Relaxed structures from a DFT study of interstitial N at the 30° Shockley partial in Ge (Fd-3m)

They can include metastable forms and reference structures, such as a clean host or a free molecule. Learned potentials proposed many of the starting structures, and made any amorphous part.

The defect in the perfect supercell (Ge576N, charge -1), relaxed in r2SCAN:
577
Lattice="20.8635 -19.6703 0 20.8635 19.6703 0 0 0 16.0607" pbc="T T T"
Ge 20.86 -17.218 0
Ge 23.178 -16.394 0.001
Ge 16.226 -13.94 -0.001
Ge 23.181 -13.935 0
Ge 18.543 -13.117 0
Ge 25.499 -13.114 0
Ge 11.592 -10.655 0.001
Ge 18.546 -10.659 0
Ge 25.503 -10.655 -0.001
Ge 13.909 -9.835 0
Ge 20.863 -9.838 -0.001
Ge 27.821 -9.834 -0.001
Ge 13.91 -7.377 0.001
Ge 20.865 -7.379 -0.001
Ge 27.828 -7.375 0.001
Ge 9.275 -6.555 0.002
Ge 16.227 -6.557 0
Ge 37.057 -4.171 -0.001
Ge 9.273 -4.096 0.002
Ge 16.227 -4.098 0
Ge 4.633 -3.277 0.003
Ge 11.59 -3.276 0.001
Ge 18.544 -3.279 -0.001
Ge 4.634 -0.819 0.002
Ge 11.591 -0.818 0.001
Ge 18.545 -0.821 0
Ge 39.403 -0.836 -0.001
Ge 6.952 0.001 0.001
Ge 13.909 0.003 0
Ge 20.863 -0.001 -0.002
Ge 6.954 2.459 0.001
Ge 13.909 2.462 0.001
Ge 20.863 2.458 0.002
Ge 9.271 3.28 0
Ge 16.227 3.284 0.002
Ge 23.181 3.279 -0.001
Ge 9.274 5.738 0
Ge 16.225 5.744 0.003
Ge 23.182 5.738 0.004
Ge 11.591 6.564 0.001
Ge 18.546 6.558 0.009
Ge 25.499 6.559 0.002
Ge 32.454 6.557 -0.002
Ge 11.599 9.022 0
Ge 18.547 9.016 0.017
Ge 25.501 9.018 0.005
Ge 13.924 9.822 0.02
Ge 20.865 9.837 0.012
Ge 27.818 9.839 0.002
Ge 20.87 12.295 0.016
Ge 27.822 12.297 0.004
Ge 23.186 13.113 0.008
Ge 23.179 15.572 0.005
Ge 18.504 16.374 0.005
Ge 20.855 19.664 0.003
Ge 16.404 13.055 0.176
Ge 14.138 12.251 0.286
Ge 19.7 -16.398 2.007
Ge 19.703 -13.939 2.007
Ge 26.66 -13.934 2.008
Ge 15.067 -13.117 2.006
Ge 22.02 -13.117 2.007
Ge 15.068 -10.658 2.007
Ge 22.023 -10.658 2.007
Ge 28.98 -10.656 2.007
Ge 10.432 -9.834 2.008
Ge 17.386 -9.837 2.007
Ge 24.34 -9.837 2.006
Ge 10.434 -7.375 2.01
Ge 17.386 -7.378 2.007
Ge 24.34 -7.378 2.006
Ge 31.303 -7.383 2.014
Ge 12.751 -6.556 2.008
Ge 19.703 -6.559 2.005
Ge 26.657 -6.558 2.002
Ge 33.621 -4.151 1.954
Ge 5.795 -4.094 2.01
Ge 12.749 -4.097 2.008
Ge 19.703 -4.1 2.005
Ge 26.657 -4.099 1.999
Ge 8.113 -3.276 2.01
Ge 15.067 -3.277 2.007
Ge 22.021 -3.28 2.003
Ge 28.975 -3.282 1.993
Ge 35.929 -3.307 1.998
Ge 1.16 -0.82 2.01
Ge 8.114 -0.817 2.009
Ge 15.067 -0.819 2.007
Ge 22.022 -0.821 2.005
Ge 28.977 -0.822 1.997
Ge 35.925 -0.844 1.997
Ge 3.476 0.001 2.01
Ge 10.432 0.004 2.009
Ge 17.385 0.001 2.007
Ge 24.339 0 2.002
Ge 31.295 -0.001 1.986
Ge 38.242 -0.013 2.004
Ge 38.245 2.447 2.006
Ge 3.477 2.459 2.009
Ge 10.434 2.462 2.008
Ge 17.386 2.459 2.008
Ge 24.34 2.459 2.006
Ge 31.292 2.457 1.996
Ge 5.794 3.279 2.008
Ge 12.752 3.285 2.009
Ge 19.704 3.278 2.01
Ge 26.657 3.28 2.003
Ge 33.612 3.273 2.001
Ge 12.756 5.744 2.009
Ge 19.705 5.735 2.015
Ge 26.658 5.739 2.008
Ge 33.613 5.732 2.005
Ge 8.114 6.557 2.008
Ge 15.082 6.551 2.027
Ge 22.023 6.558 2.013
Ge 28.975 6.562 2.005
Ge 15.082 9.003 2.024
Ge 22.026 9.016 2.018
Ge 28.977 9.02 2.009
Ge 10.434 9.832 2.008
Ge 17.41 9.823 2.044
Ge 24.343 9.838 2.014
Ge 24.348 12.296 2.018
Ge 26.663 13.118 2.011
Ge 19.705 15.572 2.01
Ge 22.021 16.393 2.014
Ge 33.632 -6.611 2.114
Ge 17.548 12.274 2.14
Ge 19.816 13.117 2.081
Ge 20.861 -17.216 4.016
Ge 23.179 -16.394 4.016
Ge 16.225 -13.939 4.014
Ge 23.181 -13.935 4.015
Ge 18.543 -13.117 4.015
Ge 25.499 -13.114 4.015
Ge 11.591 -10.655 4.015
Ge 18.544 -10.658 4.015
Ge 25.5 -10.655 4.014
Ge 13.909 -9.836 4.015
Ge 20.862 -9.838 4.014
Ge 27.818 -9.834 4.013
Ge 13.909 -7.377 4.015
Ge 20.86 -7.379 4.013
Ge 27.814 -7.375 4.013
Ge 9.276 -6.554 4.018
Ge 16.226 -6.557 4.014
Ge 23.177 -6.558 4.011
Ge 30.131 -6.558 4.007
Ge 9.273 -4.096 4.017
Ge 16.225 -4.099 4.014
Ge 23.178 -4.099 4.01
Ge 30.139 -4.099 3.999
Ge 37.09 -4.11 4.016
Ge 4.638 -3.275 4.02
Ge 11.591 -3.276 4.016
Ge 18.543 -3.28 4.012
Ge 25.496 -3.279 4.005
Ge 32.463 -3.293 3.955
Ge 4.638 -0.817 4.018
Ge 11.591 -0.818 4.016
Ge 18.544 -0.821 4.013
Ge 25.498 -0.82 4.008
Ge 32.452 -0.831 3.991
Ge 39.405 -0.827 4.014
Ge 6.955 0.003 4.017
Ge 13.909 0.001 4.016
Ge 20.861 -0.001 4.013
Ge 27.816 0.001 4.003
Ge 34.77 -0.011 4.003
Ge 34.77 2.449 4.009
Ge 6.956 2.461 4.016
Ge 13.91 2.46 4.017
Ge 20.863 2.457 4.017
Ge 27.816 2.46 4.009
Ge 9.274 3.281 4.016
Ge 16.232 3.27 4.023
Ge 23.18 3.28 4.013
Ge 30.134 3.283 4.002
Ge 37.087 3.272 4.012
Ge 9.276 5.74 4.016
Ge 16.237 5.725 4.029
Ge 23.182 5.738 4.019
Ge 30.134 5.741 4.01
Ge 18.556 6.544 4.034
Ge 11.595 6.56 4.018
Ge 25.499 6.56 4.016
Ge 32.454 6.557 4.012
Ge 11.598 9.018 4.018
Ge 18.561 8.999 4.043
Ge 25.502 9.019 4.021
Ge 13.922 9.828 4.034
Ge 20.877 9.831 4.035
Ge 27.818 9.844 4.015
Ge 27.821 12.3 4.02
Ge 23.185 15.574 4.023
Ge 18.545 16.383 4.02
Ge 20.859 19.666 4.017
Ge 13.926 12.283 4.094
Ge 20.937 12.29 4.075
Ge 16.253 13.101 4.061
Ge 23.233 13.116 4.051
Ge 19.701 -16.396 6.023
Ge 19.703 -13.937 6.023
Ge 26.66 -13.932 6.023
Ge 15.067 -13.116 6.021
Ge 22.02 -13.115 6.023
Ge 15.068 -10.657 6.022
Ge 22.021 -10.657 6.022
Ge 28.979 -10.651 6.021
Ge 10.433 -9.833 6.023
Ge 17.385 -9.837 6.022
Ge 24.338 -9.836 6.021
Ge 10.435 -7.375 6.025
Ge 17.384 -7.378 6.021
Ge 24.333 -7.377 6.019
Ge 31.297 -7.372 6.016
Ge 12.752 -6.556 6.024
Ge 19.7 -6.558 6.019
Ge 26.648 -6.556 6.015
Ge 33.618 -6.551 6.045
Ge 5.797 -4.095 6.029
Ge 12.75 -4.097 6.024
Ge 19.7 -4.1 6.019
Ge 26.655 -4.097 6.011
Ge 33.606 -4.093 5.986
Ge 8.115 -3.276 6.026
Ge 15.067 -3.278 6.023
Ge 22.016 -3.279 6.016
Ge 28.974 -3.277 6.003
Ge 35.929 -3.286 6.019
Ge 1.157 -0.821 6.026
Ge 8.115 -0.817 6.025
Ge 15.068 -0.82 6.023
Ge 22.019 -0.821 6.019
Ge 28.973 -0.818 6.009
Ge 35.927 -0.827 6.016
Ge 3.475 0 6.025
Ge 10.432 0.002 6.025
Ge 17.388 -0.006 6.024
Ge 24.336 0.002 6.014
Ge 31.292 0.003 5.995
Ge 38.246 -0.006 6.022
Ge 17.39 2.45 6.028
Ge 3.476 2.459 6.024
Ge 10.433 2.461 6.024
Ge 24.338 2.46 6.019
Ge 31.291 2.462 6.007
Ge 38.246 2.453 6.021
Ge 5.795 3.28 6.024
Ge 12.751 3.28 6.025
Ge 19.708 3.272 6.03
Ge 26.655 3.283 6.015
Ge 33.611 3.276 6.015
Ge 12.753 5.738 6.026
Ge 19.712 5.728 6.038
Ge 26.658 5.741 6.021
Ge 33.612 5.735 6.019
Ge 15.075 6.55 6.033
Ge 8.115 6.56 6.023
Ge 22.028 6.553 6.033
Ge 28.972 6.572 6.012
Ge 15.076 9.006 6.038
Ge 22.031 9.011 6.04
Ge 28.976 9.026 6.02
Ge 10.435 9.839 6.022
Ge 17.394 9.832 6.042
Ge 24.348 9.835 6.034
Ge 19.72 13.11 6.049
Ge 26.681 13.117 6.04
Ge 19.705 15.569 6.032
Ge 22.022 16.39 6.03
Ge 17.401 12.292 6.068
Ge 24.372 12.294 6.054
Ge 20.861 -17.215 8.031
Ge 23.179 -16.393 8.031
Ge 16.226 -13.936 8.029
Ge 23.181 -13.935 8.03
Ge 18.544 -13.116 8.03
Ge 25.498 -13.113 8.03
Ge 11.593 -10.653 8.03
Ge 18.545 -10.657 8.03
Ge 25.499 -10.654 8.028
Ge 13.91 -9.834 8.03
Ge 20.862 -9.837 8.029
Ge 27.816 -9.832 8.028
Ge 13.911 -7.376 8.031
Ge 20.857 -7.378 8.027
Ge 27.808 -7.373 8.02
Ge 9.283 -6.555 8.038
Ge 16.228 -6.557 8.03
Ge 23.171 -6.557 8.024
Ge 30.124 -6.553 8.016
Ge 9.274 -4.097 8.034
Ge 16.227 -4.099 8.03
Ge 23.173 -4.098 8.022
Ge 30.129 -4.093 8.012
Ge 37.083 -4.102 8.035
Ge 4.635 -3.277 8.036
Ge 11.592 -3.277 8.032
Ge 18.545 -3.282 8.03
Ge 25.488 -3.275 8.014
Ge 32.446 -3.266 7.987
Ge 4.635 -0.819 8.033
Ge 11.591 -0.819 8.032
Ge 18.546 -0.824 8.032
Ge 25.493 -0.816 8.02
Ge 32.444 -0.806 8.005
Ge 39.404 -0.824 8.032
Ge 6.953 0.002 8.033
Ge 13.909 0 8.032
Ge 20.864 -0.004 8.03
Ge 27.809 0.007 8.014
Ge 34.768 -0.001 8.022
Ge 6.954 2.46 8.032
Ge 13.91 2.458 8.033
Ge 20.866 2.453 8.035
Ge 27.813 2.466 8.02
Ge 34.769 2.457 8.024
Ge 9.272 3.281 8.031
Ge 16.231 3.272 8.034
Ge 23.183 3.277 8.032
Ge 30.123 3.308 8.001
Ge 37.088 3.275 8.029
Ge 9.274 5.74 8.031
Ge 16.232 5.728 8.038
Ge 23.186 5.735 8.038
Ge 30.13 5.758 8.016
Ge 11.593 6.561 8.032
Ge 18.548 6.555 8.042
Ge 25.502 6.558 8.034
Ge 32.454 6.559 8.026
Ge 11.593 9.02 8.032
Ge 25.505 9.015 8.039
Ge 13.912 9.839 8.038
Ge 20.866 9.834 8.045
Ge 27.822 9.838 8.035
Ge 13.912 12.3 8.016
Ge 27.833 12.296 8.044
Ge 23.186 13.113 8.048
Ge 23.18 15.572 8.04
Ge 18.54 16.387 8.038
Ge 20.859 19.667 8.033
Ge 18.548 9.014 8.05
Ge 20.867 12.293 8.059
Ge 16.234 13.11 8.069
Ge 19.701 -16.395 10.039
Ge 19.703 -13.936 10.038
Ge 26.659 -13.932 10.038
Ge 15.068 -13.112 10.037
Ge 22.021 -13.115 10.038
Ge 15.069 -10.655 10.038
Ge 22.022 -10.657 10.037
Ge 28.977 -10.65 10.036
Ge 10.435 -9.834 10.04
Ge 17.387 -9.835 10.038
Ge 24.34 -9.835 10.036
Ge 31.294 -9.828 10.036
Ge 10.44 -7.376 10.044
Ge 17.387 -7.377 10.039
Ge 24.33 -7.376 10.029
Ge 31.282 -7.367 10.021
Ge 12.755 -6.556 10.041
Ge 19.704 -6.558 10.038
Ge 26.642 -6.552 10.023
Ge 33.597 -6.544 9.967
Ge 5.795 -4.097 10.043
Ge 12.751 -4.098 10.04
Ge 19.704 -4.1 10.037
Ge 26.642 -4.093 10.019
Ge 33.592 -4.078 9.994
Ge 8.113 -3.277 10.041
Ge 15.068 -3.278 10.039
Ge 22.021 -3.28 10.035
Ge 28.955 -3.27 10.011
Ge 35.92 -3.282 10.038
Ge 1.154 -0.823 10.042
Ge 8.113 -0.819 10.04
Ge 15.068 -0.82 10.039
Ge 22.022 -0.822 10.037
Ge 28.967 -0.808 10.019
Ge 35.922 -0.822 10.034
Ge 3.473 -0.001 10.041
Ge 10.431 0.001 10.039
Ge 17.387 -0.003 10.039
Ge 24.339 0 10.034
Ge 38.243 -0.006 10.04
Ge 31.265 0.069 9.979
Ge 3.475 2.458 10.039
Ge 10.432 2.46 10.039
Ge 17.388 2.454 10.042
Ge 24.341 2.458 10.038
Ge 31.278 2.509 10.004
Ge 38.246 2.454 10.038
Ge 5.793 3.279 10.039
Ge 12.75 3.28 10.039
Ge 19.706 3.276 10.042
Ge 26.658 3.28 10.034
Ge 33.612 3.282 10.032
Ge 12.751 5.738 10.041
Ge 19.706 5.734 10.048
Ge 26.66 5.738 10.04
Ge 33.614 5.739 10.035
Ge 8.113 6.561 10.038
Ge 15.071 6.553 10.04
Ge 22.024 6.556 10.044
Ge 28.978 6.561 10.036
Ge 15.069 9.01 10.047
Ge 28.98 9.018 10.041
Ge 24.343 9.836 10.046
Ge 26.662 13.116 10.046
Ge 22.014 16.388 10.046
Ge 22.025 9.015 10.051
Ge 17.385 9.838 10.055
Ge 17.37 12.297 10.098
Ge 24.345 12.295 10.053
Ge 19.695 13.109 10.063
Ge 19.694 15.568 10.051
Ge 32.38 -3.13 11.914
Ge 13.854 12.293 11.947
Ge 20.859 -17.217 12.047
Ge 23.177 -16.394 12.046
Ge 16.228 -13.934 12.045
Ge 23.181 -13.934 12.046
Ge 18.545 -13.114 12.046
Ge 25.499 -13.112 12.046
Ge 11.593 -10.655 12.047
Ge 18.547 -10.656 12.046
Ge 25.503 -10.652 12.044
Ge 13.911 -9.835 12.047
Ge 20.864 -9.836 12.046
Ge 27.82 -9.827 12.044
Ge 13.912 -7.377 12.048
Ge 20.864 -7.378 12.045
Ge 27.805 -7.365 12.025
Ge 9.276 -6.555 12.049
Ge 16.229 -6.557 12.047
Ge 23.182 -6.558 12.044
Ge 30.116 -6.548 12.029
Ge 9.273 -4.097 12.048
Ge 16.227 -4.099 12.046
Ge 23.18 -4.099 12.042
Ge 30.116 -4.08 12.01
Ge 11.591 -3.277 12.047
Ge 18.545 -3.28 12.045
Ge 25.497 -3.279 12.037
Ge 4.633 -0.82 12.048
Ge 11.591 -0.819 12.047
Ge 18.546 -0.821 12.047
Ge 25.499 -0.82 12.04
Ge 32.418 -0.711 11.973
Ge 6.951 0 12.047
Ge 13.909 0.001 12.046
Ge 20.864 -0.001 12.045
Ge 27.816 0.003 12.036
Ge 34.77 0.001 12.044
Ge 6.953 2.458 12.046
Ge 13.909 2.46 12.047
Ge 20.864 2.457 12.049
Ge 27.817 2.461 12.04
Ge 34.773 2.458 12.041
Ge 9.27 3.279 12.046
Ge 16.228 3.278 12.047
Ge 23.182 3.279 12.046
Ge 30.134 3.286 12.037
Ge 37.089 3.279 12.045
Ge 9.271 5.737 12.046
Ge 30.135 5.742 12.044
Ge 11.588 6.559 12.046
Ge 25.5 6.558 12.048
Ge 32.455 6.557 12.045
Ge 11.586 9.017 12.045
Ge 13.9 9.84 12.04
Ge 27.819 9.838 12.048
Ge 20.854 19.664 12.049
Ge 37.064 -4.109 12.056
Ge 4.631 -3.279 12.05
Ge 39.399 -0.83 12.05
Ge 16.227 5.735 12.051
Ge 23.183 5.737 12.051
Ge 18.546 6.556 12.053
Ge 18.543 9.013 12.061
Ge 25.502 9.017 12.052
Ge 20.862 9.835 12.057
Ge 20.862 12.294 12.069
Ge 27.822 12.296 12.051
Ge 16.176 13.104 12.1
Ge 23.181 13.112 12.058
Ge 23.176 15.571 12.054
Ge 18.524 16.379 12.057
Ge 33.494 -6.352 13.771
Ge 33.499 -3.948 13.877
Ge 31.276 -7.366 14.031
Ge 26.665 -6.557 14.05
Ge 26.659 -4.098 14.044
Ge 28.976 -3.277 14.037
Ge 35.927 -0.863 14.049
Ge 28.976 -0.818 14.041
Ge 24.34 0 14.049
Ge 31.293 0.008 14.038
Ge 31.291 2.463 14.047
Ge 26.658 3.28 14.05
Ge 33.613 3.276 14.05
Ge 19.699 -16.396 14.054
Ge 19.704 -13.937 14.053
Ge 26.658 -13.934 14.053
Ge 15.068 -13.116 14.053
Ge 22.021 -13.115 14.053
Ge 15.069 -10.657 14.054
Ge 22.024 -10.657 14.053
Ge 28.982 -10.652 14.052
Ge 10.433 -9.834 14.054
Ge 17.387 -9.837 14.054
Ge 24.342 -9.835 14.052
Ge 31.296 -9.825 14.053
Ge 10.435 -7.375 14.056
Ge 17.387 -7.378 14.054
Ge 24.346 -7.376 14.051
Ge 12.752 -6.556 14.055
Ge 19.705 -6.558 14.053
Ge 5.794 -4.096 14.057
Ge 12.75 -4.097 14.054
Ge 19.704 -4.1 14.052
Ge 8.112 -3.277 14.055
Ge 15.068 -3.277 14.053
Ge 22.021 -3.28 14.05
Ge 35.873 -3.332 14.055
Ge 1.153 -0.825 14.056
Ge 8.113 -0.818 14.054
Ge 15.068 -0.819 14.054
Ge 22.023 -0.821 14.052
Ge 3.471 -0.002 14.055
Ge 10.431 0.002 14.054
Ge 17.386 0.001 14.054
Ge 38.236 -0.01 14.055
Ge 38.246 2.45 14.052
Ge 3.474 2.456 14.054
Ge 10.432 2.461 14.054
Ge 17.386 2.459 14.056
Ge 24.341 2.459 14.052
Ge 5.792 3.278 14.054
Ge 12.749 3.283 14.054
Ge 19.705 3.279 14.056
Ge 12.75 5.741 14.054
Ge 19.704 5.737 14.061
Ge 26.659 5.739 14.054
Ge 33.614 5.734 14.052
Ge 8.112 6.559 14.053
Ge 15.066 6.567 14.052
Ge 22.023 6.558 14.059
Ge 28.976 6.562 14.052
Ge 15.064 9.024 14.055
Ge 22.023 9.017 14.063
Ge 28.978 9.019 14.055
Ge 17.386 9.833 14.069
Ge 24.341 9.837 14.059
Ge 17.364 12.288 14.11
Ge 24.347 12.295 14.062
Ge 19.686 13.106 14.071
Ge 26.663 13.116 14.058
Ge 19.69 15.566 14.068
Ge 22.01 16.386 14.059
N 34.699 -6.223 15.069
Ge 30.134 -4.099 16.046
Ge 32.455 -3.302 16.004
Ge 32.452 -0.84 16.044
Ge 34.77 -0.015 16.048
Ge 23.182 -6.558 16.058
Ge 30.146 -6.558 16.058
Ge 23.182 -4.099 16.057
Ge 25.499 -3.279 16.052
Ge 25.5 -0.82 16.055
Ge 27.818 0 16.052
Ge 34.77 2.445 16.056
Ge 27.817 2.459 16.056
Ge 30.133 3.285 16.053
Ge 37.087 3.271 16.059
Ge 30.134 5.742 16.059
